Relaxed structures from a DFT study of the B20 CoSi(001) / 7.8 O atoms per nm² / B20 CoSi(001) junction

They can include metastable forms and reference structures, such as a clean host or a free molecule. Learned potentials proposed many of the starting structures, and made any amorphous part.

One of the parted halves (Co42O4Si41), relaxed in r2SCAN with the first 32 atoms held:
87
Lattice="8.7648 0 0 0 8.7648 0 0 0 37" pbc="T T F"
Co 2.982 2.139 25.39
Co 7.364 2.139 25.39
Si 2.114 4.283 25.437
Si 6.497 4.283 25.437
Co 2.982 6.522 25.39
Co 7.364 6.522 25.39
Si 2.114 8.666 25.437
Si 6.497 8.666 25.437
Si 0.744 2.092 26.258
Si 5.126 2.092 26.258
Co 4.259 4.33 26.305
Co 8.641 4.33 26.305
Si 0.744 6.474 26.258
Si 5.126 6.474 26.258
Co 4.259 8.713 26.305
Co 8.641 8.713 26.305
Si 2.935 1.272 27.628
Si 7.317 1.272 27.628
Co 2.067 3.416 27.581
Co 6.45 3.416 27.581
Si 2.935 5.654 27.628
Si 7.317 5.654 27.628
Co 2.067 7.798 27.581
Co 6.45 7.798 27.581
Si 4.306 3.463 28.449
Si 8.688 3.463 28.449
Si 4.306 7.845 28.449
Si 8.688 7.845 28.449
Co 0.791 1.224 28.496
Co 5.173 1.224 28.496
Co 0.791 5.607 28.496
Co 5.173 5.607 28.496
O 1.31 5.089 17.106
O 2.698 1.919 17.411
O 7.228 2.63 17.488
Si 1.027 1.949 17.59
Co 8.604 3.922 17.621
Co 0.169 6.436 17.709
Co 8.75 8.736 17.747
O 3.696 4.617 18.423
Si 2.339 5.587 18.369
Si 7.18 1.276 18.573
Si 3.021 1.092 18.836
Si 7.222 5.692 18.82
Co 6.5 7.847 18.822
Co 6.451 3.56 18.866
Co 2.044 7.733 18.905
Si 4.29 7.814 19.485
Si 4.316 3.487 19.577
Co 5.142 1.256 19.691
Si 0.12 3.367 19.727
Si 8.649 7.791 19.71
Co 0.834 1.172 19.781
Co 5.175 5.64 19.772
Co 0.726 5.551 19.912
Co 7.369 2.117 20.935
Co 3.005 2.189 20.925
Si 6.514 4.284 21.036
Si 6.481 8.675 20.98
Si 2.143 4.302 21.067
Co 2.984 6.534 21.053
Co 7.337 6.512 21.074
Si 2.128 8.638 21.064
Si 5.137 2.096 21.833
Si 0.752 2.084 21.867
Co 4.258 4.336 21.892
Si 0.727 6.483 21.932
Si 5.096 6.497 21.869
Co 4.243 8.742 21.914
Co 8.605 8.719 21.931
Co 8.614 4.302 21.954
Si 2.94 1.282 23.238
Si 7.307 1.284 23.223
Co 2.078 3.409 23.203
Co 6.446 3.411 23.193
Si 2.935 5.656 23.245
Co 2.064 7.815 23.218
Co 6.437 7.809 23.181
Si 7.305 5.654 23.258
Co 0.791 1.23 24.106
Co 5.176 1.231 24.102
Si 4.309 3.465 24.053
Si 8.693 3.455 24.072
Co 0.788 5.607 24.118
Co 5.165 5.613 24.11
Si 4.304 7.857 24.06
Si 8.678 7.855 24.071

One of the parted halves (Co39O4Si40), relaxed in r2SCAN with the first 32 atoms held:
83
Lattice="8.7648 0 0 0 8.7648 0 0 0 37" pbc="T T F"
Si 0.047 0.868 6.547
Si 4.429 0.868 6.547
Co 0.915 3.106 6.5
Co 5.297 3.106 6.5
Si 0.047 5.25 6.547
Si 4.429 5.25 6.547
Co 0.915 7.488 6.5
Co 5.297 7.488 6.5
Co 2.191 0.915 7.415
Co 6.574 0.915 7.415
Si 3.059 3.059 7.368
Si 7.441 3.059 7.368
Co 2.191 5.297 7.415
Co 6.574 5.297 7.415
Si 3.059 7.441 7.368
Si 7.441 7.441 7.368
Co 0 0 8.691
Co 4.382 0 8.691
Si 0.868 2.238 8.738
Si 5.25 2.238 8.738
Co 0 4.382 8.691
Co 4.382 4.382 8.691
Si 0.868 6.621 8.738
Si 5.25 6.621 8.738
Si 2.238 0.047 9.559
Si 6.621 0.047 9.559
Co 3.106 2.191 9.606
Co 7.488 2.191 9.606
Si 2.238 4.429 9.559
Si 6.621 4.429 9.559
Co 3.106 6.574 9.606
Co 7.488 6.574 9.606
Si 0.05 0.867 10.933
Si 4.434 0.869 10.923
Co 0.917 3.103 10.891
Co 5.298 3.102 10.886
Si 0.048 5.241 10.941
Si 4.428 5.244 10.938
Co 0.914 7.48 10.886
Co 5.297 7.48 10.882
Si 3.046 7.429 11.748
Si 7.431 7.442 11.74
Co 2.195 0.92 11.798
Co 6.569 0.925 11.781
Si 3.053 3.045 11.762
Si 7.435 3.068 11.752
Co 2.198 5.281 11.821
Co 6.563 5.299 11.804
Co 4.347 8.747 13.027
Si 0.88 2.218 13.15
Co 4.33 4.356 13.072
Co 8.748 4.379 13.086
Si 0.861 6.598 13.118
Si 5.222 6.607 13.141
Co 8.732 8.761 13.055
Si 5.224 2.216 13.162
Si 6.579 0.078 13.914
Co 7.485 2.226 13.947
Si 2.265 0.068 13.973
Co 3.13 2.129 14.038
Si 2.278 4.373 14.047
Si 6.635 4.446 13.971
Co 3.114 6.509 13.986
Co 7.463 6.615 13.955
Co 0.825 3.124 15.217
Co 5.232 3.22 15.203
Co 0.871 7.545 15.169
Co 5.29 7.519 15.225
Si 0.026 0.892 15.4
Si 0.1 5.392 15.409
Si 4.389 5.282 15.696
Co 6.494 0.964 15.94
Si 4.083 1.27 16.05
Si 7.245 3.08 16.144
Co 6.642 5.37 16.07
Si 7.437 7.57 16.077
Si 2.753 7.145 16.172
O 3.897 8.363 16.472
O 3.342 5.791 16.947
Si 1.863 2.778 17.042
Co 8.656 4.237 17.229
O 3.174 1.883 17.334
O 1.186 3.481 18.3

One of the parted halves (Co41O2Si40), relaxed in r2SCAN with the first 32 atoms held:
83
Lattice="8.7648 0 0 0 8.7648 0 0 0 37" pbc="T T F"
Co 2.982 2.139 25.39
Co 7.364 2.139 25.39
Si 2.114 4.283 25.437
Si 6.497 4.283 25.437
Co 2.982 6.522 25.39
Co 7.364 6.522 25.39
Si 2.114 8.666 25.437
Si 6.497 8.666 25.437
Si 0.744 2.092 26.258
Si 5.126 2.092 26.258
Co 4.259 4.33 26.305
Co 8.641 4.33 26.305
Si 0.744 6.474 26.258
Si 5.126 6.474 26.258
Co 4.259 8.713 26.305
Co 8.641 8.713 26.305
Si 2.935 1.272 27.628
Si 7.317 1.272 27.628
Co 2.067 3.416 27.581
Co 6.45 3.416 27.581
Si 2.935 5.654 27.628
Si 7.317 5.654 27.628
Co 2.067 7.798 27.581
Co 6.45 7.798 27.581
Si 4.306 3.463 28.449
Si 8.688 3.463 28.449
Si 4.306 7.845 28.449
Si 8.688 7.845 28.449
Co 0.791 1.224 28.496
Co 5.173 1.224 28.496
Co 0.791 5.607 28.496
Co 5.173 5.607 28.496
O 3.301 2.376 17.714
Co 0.296 6.578 17.842
Co 0.029 0.144 17.851
O 3.756 4.845 18.361
Si 2.414 5.814 18.601
Si 2.834 1.202 18.802
Si 7.214 1.313 18.781
Si 4.191 3.257 18.845
Si 7.322 5.523 18.822
Co 6.586 7.801 18.814
Co 2.016 7.927 18.902
Co 6.439 3.394 19.02
Si 4.293 7.867 19.474
Si 8.692 3.386 19.625
Co 5.193 5.622 19.687
Si 8.647 7.811 19.74
Co 0.799 1.233 19.826
Co 5.16 1.186 19.766
Co 0.708 5.465 19.889
Co 3.044 2.217 20.903
Co 7.358 2.098 21.041
Si 2.179 4.268 20.996
Co 2.973 6.543 20.958
Co 7.329 6.482 21.042
Si 6.502 8.651 21.004
Si 6.461 4.271 21.053
Si 2.142 8.689 21.077
Si 5.116 2.13 21.833
Si 5.096 6.49 21.814
Si 0.752 2.124 21.87
Co 4.244 4.361 21.943
Si 0.736 6.46 21.913
Co 4.245 8.738 21.912
Co 8.63 8.709 21.936
Co 8.592 4.314 21.97
Si 2.948 1.287 23.237
Si 7.305 1.269 23.245
Co 2.085 3.411 23.186
Co 6.442 3.413 23.217
Si 2.928 5.666 23.229
Co 2.073 7.809 23.203
Co 6.438 7.796 23.183
Si 7.298 5.655 23.255
Co 0.799 1.23 24.104
Co 5.174 1.232 24.106
Si 4.309 3.471 24.064
Si 8.696 3.458 24.073
Co 0.795 5.608 24.114
Co 5.167 5.621 24.109
Si 8.686 7.85 24.071
Si 4.31 7.851 24.057

One of the parted halves (Co41O5Si40, net moment 1.3 μB), relaxed in r2SCAN with the first 32 atoms held:
86
Lattice="8.7648 0 0 0 8.7648 0 0 0 37" pbc="T T F"
Si 0.047 0.868 6.547
Si 4.429 0.868 6.547
Co 0.915 3.106 6.5
Co 5.297 3.106 6.5
Si 0.047 5.25 6.547
Si 4.429 5.25 6.547
Co 0.915 7.488 6.5
Co 5.297 7.488 6.5
Co 2.191 0.915 7.415
Co 6.574 0.915 7.415
Si 3.059 3.059 7.368
Si 7.441 3.059 7.368
Co 2.191 5.297 7.415
Co 6.574 5.297 7.415
Si 3.059 7.441 7.368
Si 7.441 7.441 7.368
Co 0 0 8.691
Co 4.382 0 8.691
Si 0.868 2.238 8.738
Si 5.25 2.238 8.738
Co 0 4.382 8.691
Co 4.382 4.382 8.691
Si 0.868 6.621 8.738
Si 5.25 6.621 8.738
Si 2.238 0.047 9.559
Si 6.621 0.047 9.559
Co 3.106 2.191 9.606
Co 7.488 2.191 9.606
Si 2.238 4.429 9.559
Si 6.621 4.429 9.559
Co 3.106 6.574 9.606
Co 7.488 6.574 9.606
Si 0.046 0.861 10.95
Si 4.434 0.873 10.943
Co 0.925 3.121 10.889
Co 5.301 3.111 10.882
Si 0.047 5.265 10.936
Si 4.438 5.261 10.935
Co 0.926 7.484 10.895
Co 5.307 7.491 10.888
Si 7.414 3.069 11.746
Co 2.199 0.913 11.822
Co 6.57 0.92 11.803
Si 3.055 3.041 11.771
Co 2.177 5.285 11.845
Co 6.565 5.321 11.828
Si 3.053 7.424 11.767
Si 7.434 7.439 11.77
Co 4.354 4.361 13.034
Co 8.731 4.374 13.04
Co 4.36 8.735 13.045
Si 0.895 2.236 13.121
Co 8.721 8.756 13.084
Si 5.229 2.22 13.186
Si 0.881 6.606 13.175
Si 5.243 6.614 13.186
Co 7.463 2.23 13.933
Si 2.324 0.035 14.042
Si 6.572 0.069 13.973
Co 3.146 2.127 14.036
Si 6.624 4.467 14.001
Co 3.149 6.509 13.986
Co 7.492 6.583 14.047
Si 2.367 4.388 14.134
Co 0.817 3.181 15.134
Co 5.208 3.289 15.235
Co 0.885 7.566 15.195
Si 0.07 0.978 15.269
Co 5.278 7.529 15.286
Si 0.178 5.32 15.502
Si 4.331 5.398 15.793
Co 6.497 0.991 16.068
Si 4.059 1.326 16.082
Si 7.25 3.062 16.105
Co 6.691 5.344 16.269
Si 7.345 7.576 16.276
O 3.868 8.425 16.515
Si 2.536 7.375 16.736
Si 1.548 2.33 16.976
O 3.302 5.92 17.024
O 3.076 1.92 17.308
Co 0.122 0.209 17.35
Co 0.225 6.502 17.43
Co 8.659 4.018 17.457
O 1.593 7.746 18.052
O 0.52 2.174 18.216

One of the parted halves (Co39OSi40, net moment 4.6 μB), relaxed in r2SCAN with the first 32 atoms held:
80
Lattice="8.7648 0 0 0 8.7648 0 0 0 37" pbc="T T F"
Co 2.982 2.139 25.39
Co 7.364 2.139 25.39
Si 2.114 4.283 25.437
Si 6.497 4.283 25.437
Co 2.982 6.522 25.39
Co 7.364 6.522 25.39
Si 2.114 8.666 25.437
Si 6.497 8.666 25.437
Si 0.744 2.092 26.258
Si 5.126 2.092 26.258
Co 4.259 4.33 26.305
Co 8.641 4.33 26.305
Si 0.744 6.474 26.258
Si 5.126 6.474 26.258
Co 4.259 8.713 26.305
Co 8.641 8.713 26.305
Si 2.935 1.272 27.628
Si 7.317 1.272 27.628
Co 2.067 3.416 27.581
Co 6.45 3.416 27.581
Si 2.935 5.654 27.628
Si 7.317 5.654 27.628
Co 2.067 7.798 27.581
Co 6.45 7.798 27.581
Si 4.306 3.463 28.449
Si 8.688 3.463 28.449
Si 4.306 7.845 28.449
Si 8.688 7.845 28.449
Co 0.791 1.224 28.496
Co 5.173 1.224 28.496
Co 0.791 5.607 28.496
Co 5.173 5.607 28.496
O 3.316 2.562 17.893
Si 2.804 1.254 18.825
Si 2.869 5.775 18.811
Si 7.288 1.177 18.884
Co 6.499 3.345 18.934
Si 7.287 5.564 18.859
Co 6.427 7.728 18.926
Co 2.005 7.856 18.898
Si 4.212 3.288 19.154
Si 4.219 7.852 19.393
Si 8.76 3.409 19.538
Si 8.608 7.829 19.494
Co 5.044 5.471 19.643
Co 0.793 5.572 19.749
Co 0.735 1.218 19.774
Co 5.163 1.155 19.781
Si 2.155 4.269 20.943
Co 7.382 2.118 21.038
Co 3.031 2.184 20.96
Si 6.492 4.266 21.017
Co 7.36 6.486 21.012
Co 3 6.559 21.011
Si 6.505 8.649 21.043
Si 2.093 8.692 21.054
Si 0.755 2.115 21.835
Si 5.132 2.098 21.838
Si 0.737 6.485 21.846
Si 5.131 6.473 21.804
Co 4.234 4.351 21.928
Co 8.626 4.35 21.908
Co 4.22 8.718 21.916
Co 8.619 8.719 21.933
Si 2.941 1.277 23.234
Si 7.31 1.268 23.247
Co 2.083 3.409 23.155
Co 6.438 3.417 23.194
Si 7.309 5.642 23.239
Si 2.926 5.656 23.235
Co 2.068 7.794 23.182
Co 6.444 7.782 23.186
Si 8.692 3.461 24.042
Si 4.31 7.835 24.048
Co 0.803 1.227 24.1
Co 5.171 1.219 24.104
Si 4.31 3.456 24.057
Co 0.796 5.602 24.101
Co 5.174 5.6 24.102
Si 8.687 7.842 24.053
